Relaxed crystal structures

Zr2Te3 (R-3), relaxed in r2SCAN+rVV10:
{"group": "R-3", "cell": {"a": 6.984, "c": 20.132}, "sites": [["Zr", "3a", 0, 0, 0], ["Zr", "3b", 0, 0, 0.5], ["Zr", "6c", 0, 0, 0.1608], ["Te", "18f", 0.0024, 0.3486, 0.9214]]}

Ag2Te3 (R-3m), relaxed in r2SCAN+rVV10:
{"group": "R-3m", "cell": {"a": 4.168, "c": 25.334}, "sites": [["Ag", "6c", 0, 0, 0.3982], ["Te", "3a", 0, 0, 0], ["Te", "6c", 0, 0, 0.2076]]}

Th2Te3 (Pnma), relaxed in r2SCAN+rVV10:
{"group": "Pnma", "cell": {"a": 12.105, "b": 4.25, "c": 12.356}, "sites": [["Th", "4c", 0.9709, 0.25, 0.3138], ["Th", "4c", 0.2983, 0.25, 0.5164], ["Te", "4c", 0.0529, 0.25, 0.8802], ["Te", "4c", 0.882, 0.25, 0.5547], ["Te", "4c", 0.2124, 0.25, 0.2058]]}

Po2Te3 (R-3m), relaxed in r2SCAN+rVV10:
{"group": "R-3m", "cell": {"a": 4.697, "c": 26.387}, "sites": [["Po", "6c", 0, 0, 0.4018], ["Te", "3a", 0, 0, 0], ["Te", "6c", 0, 0, 0.2011]]}

Po2Te3 (P3121), relaxed in r2SCAN+rVV10:
{"group": "P3_121", "cell": {"a": 4.497, "c": 30.328}, "sites": [["Te", "3a", 0.2292, 0, "1/3"], ["Po", "6c", 0.676, 0.685, 0.4007], ["Te", "6c", -0.0207, 0.2431, 0.467]]}

Po2Te3 (R-3m), relaxed in PBEsol:
{"group": "R-3m", "cell": {"a": 4.655, "c": 26.351}, "sites": [["Po", "6c", 0, 0, 0.4017], ["Te", "3a", 0, 0, 0], ["Te", "6c", 0, 0, 0.2005]]}

Po2Te3 (P3121), relaxed in PBEsol:
{"group": "P3_121", "cell": {"a": 4.388, "c": 30.289}, "sites": [["Te", "3a", 0.2563, 0, "1/3"], ["Po", "6c", 0.6736, 0.6803, 0.4009], ["Te", "6c", -0.0172, 0.2662, 0.4672]]}

Po2Te3 (R-3m), relaxed in r2SCAN+rVV10:
{"group": "R-3m", "cell": {"a": 4.622, "c": 27.289}, "sites": [["Te", "6c", 0, 0, 0.397], ["Te", "3a", 0, 0, 0], ["Po", "6c", 0, 0, 0.2015]]}

Po2Te3 (C2/m), relaxed in r2SCAN+rVV10:
{"group": "C2/m", "cell": {"a": 14.343, "b": 4.558, "c": 10.796, "beta": 105.55}, "sites": [["Po", "4i", 0.0004, 0, 0.2486], ["Po", "4i", 0.1962, 0, 0.1594], ["Te", "4i", 0.2102, 0, 0.6487], ["Te", "4i", 0.3928, 0, 0.057], ["Te", "4i", 0.4101, 0, 0.5465]]}

Po2Te3 (P3m1), relaxed in r2SCAN+rVV10:
{"group": "P3m1", "cell": {"a": 4.338, "c": 32.564}, "sites": [["Po", "1a", 0, 0, 0], ["Po", "1b", "1/3", "2/3", 0.0603], ["Te", "1c", "2/3", "1/3", 0.1453], ["Po", "1a", 0, 0, 0.2026], ["Te", "1b", "1/3", "2/3", 0.2594], ["Te", "1c", "2/3", "1/3", 0.3453], ["Po", "1a", 0, 0, 0.4021], ["Te", "1b", "1/3", "2/3", 0.4589], ["Te", "1c", "2/3", "1/3", 0.5452], ["Po", "1a", 0, 0, 0.602], ["Te", "1b", "1/3", "2/3", 0.6588], ["Te", "1c", "2/3", "1/3", 0.7447], ["Po", "1a", 0, 0, 0.8016], ["Te", "1b", "1/3", "2/3", 0.8585], ["Te", "1c", "2/3", "1/3", 0.9429]]}
